Relaxed point defects in W3N5MnMg (P3m1)

Each is one defect in a periodic cell, named by the atoms that it adds and removes. Nearby atoms may have rearranged, and its site needn't be the most stable one. Unless it was free, the lattice is the bulk crystal's, which may come from another functional.

One N vacancy (Mg16Mn16N79W48, net moment 1 μB), relaxed in r2SCAN:
159
Lattice="-11.5833 0 0 17.375 -10.0413 0.0079 -26.0625 10.0305 13.6764" pbc="T T T"
W 5.793 -10.031 0.009
W 8.687 -10.028 0.008
W 7.239 -7.522 0.026
N 2.898 -8.363 1.277
N 5.798 -8.361 1.306
N 8.68 -8.365 1.312
N 11.59 -8.353 1.282
N -1.445 -5.853 1.282
N 1.439 -5.854 1.266
N 7.232 -5.852 1.285
N 4.345 -5.848 1.282
N -5.793 -3.338 1.276
N -2.892 -3.331 1.27
N 0.003 -3.342 1.268
N 2.901 -3.338 1.277
N -10.13 -0.82 1.298
N -7.251 -0.829 1.284
N -4.341 -0.833 1.274
N -1.45 -0.827 1.286
Mn 1.497 -7.559 2.766
Mn 4.466 -7.556 2.82
Mn 10.227 -7.51 2.835
Mn -2.979 -5.08 2.754
Mn 5.716 -5.08 2.813
Mn -0.088 -5.045 2.804
Mn 2.823 -5.026 2.754
Mn -7.181 -2.536 2.817
Mn -4.23 -2.5 2.789
Mn -1.366 -2.51 2.781
Mn 1.568 -2.508 2.804
Mn -11.636 0.022 2.825
Mn -8.8 0.006 2.846
Mn -5.882 -0.024 2.764
Mn -2.944 -0.036 2.825
Mn 7.273 -7.666 3.061
N 2.9 -6.702 4.062
N -4.349 -4.195 4.067
N -1.487 -4.15 4.115
N 1.403 -4.238 4.119
N -5.816 -1.696 4.145
N 0.063 -1.67 4.095
N -4.333 0.793 4.136
N -7.239 0.854 4.127
N 8.687 -6.726 4.231
N 4.347 -4.192 4.235
N -13.054 0.812 4.214
N -8.679 -1.675 4.316
N -2.897 -1.688 4.339
N 0.001 -6.707 4.363
N 5.793 -6.709 4.374
W -10.18 -0.769 5.437
W -11.534 1.491 5.429
W 1.57 -5.866 5.464
W 4.179 -5.837 5.495
W -4.239 -5.735 5.505
W -1.532 -5.708 5.521
W -8.797 -3.502 5.513
W -2.952 -3.454 5.455
W -5.662 -3.352 5.501
W -0.012 -3.35 5.487
W -12.855 -0.878 5.507
W -4.497 -0.864 5.499
W -7.168 -0.707 5.494
W -17.285 1.528 5.493
W -8.74 1.532 5.46
W -14.559 1.774 5.491
N -10.134 -2.48 7.028
N -7.23 -2.523 7.007
N -4.316 -2.505 7.046
N -1.467 -2.526 7.038
N -14.481 0.004 7.005
N -11.557 0 7.039
N -8.69 -0.034 7.026
N -18.839 2.494 6.999
N -15.954 2.523 7.032
N -13.021 2.481 7.001
N -10.122 2.515 6.992
N -23.188 5.017 7.006
N -17.358 5.014 7.018
N -5.789 -0.004 7.061
N -20.278 5.034 7.064
N -14.492 4.998 7.057
W -8.687 1.67 8.35
W -8.683 -3.351 8.364
W -5.792 -3.35 8.362
W -2.893 -3.344 8.384
W 0.002 -3.346 8.361
W -13.03 -0.834 8.357
W -10.128 -0.843 8.374
W -7.235 -0.847 8.369
W -4.338 -0.835 8.373
W -17.385 1.672 8.369
W -14.478 1.668 8.353
W -11.583 1.671 8.351
W -21.716 4.175 8.359
W -18.827 4.174 8.359
W -15.936 4.181 8.374
W -13.03 4.181 8.359
N -21.716 2.506 9.647
N -13.029 2.503 9.645
N -23.167 5.015 9.648
N -13.022 -2.506 9.661
N -10.133 -2.52 9.659
N -7.238 -2.519 9.66
N -4.348 -2.51 9.667
N -17.376 -0.002 9.665
N -14.471 0.004 9.657
N -11.586 0.002 9.655
N -8.681 0.001 9.659
N -18.831 2.508 9.656
N -15.928 2.501 9.659
N -26.058 5.02 9.658
N -20.27 5.008 9.66
N -17.383 5.022 9.655
Mg -13.029 0.834 11.048
Mg -23.164 3.342 11.042
Mg -14.481 3.342 11.046
Mg -27.51 5.854 11.046
Mg -24.614 5.854 11.045
Mg -21.718 5.853 11.047
Mg -18.823 5.852 11.048
Mg -14.479 -1.674 11.055
Mg -11.582 -1.674 11.052
Mg -8.685 -1.675 11.055
Mg -5.792 -1.674 11.06
Mg -18.824 0.835 11.063
Mg -15.93 0.835 11.057
Mg -10.131 0.835 11.051
Mg -20.269 3.341 11.057
Mg -17.379 3.341 11.057
N -24.614 4.18 12.345
N -28.958 6.691 12.349
N -26.06 6.694 12.35
N -15.928 -0.836 12.364
N -13.032 -0.838 12.358
N -10.132 -0.836 12.361
N -7.241 -0.837 12.369
N -20.267 1.671 12.372
N -17.38 1.672 12.373
N -14.482 1.669 12.356
N -11.578 1.67 12.353
N -21.718 4.179 12.355
N -18.823 4.176 12.364
N -15.93 4.178 12.355
N -23.167 6.693 12.352
N -20.271 6.692 12.35
W -14.479 -0.001 13.67
W -11.582 -0.001 13.671
W -21.719 2.508 13.675
W -15.931 2.506 13.678
W -13.03 2.507 13.658
W -28.959 5.019 13.664
W -26.062 5.019 13.66
W -23.166 5.018 13.659
W -20.269 5.02 13.669
W -33.302 7.53 13.665
W -30.408 7.53 13.66
W -27.509 7.531 13.66
W -24.615 7.53 13.668
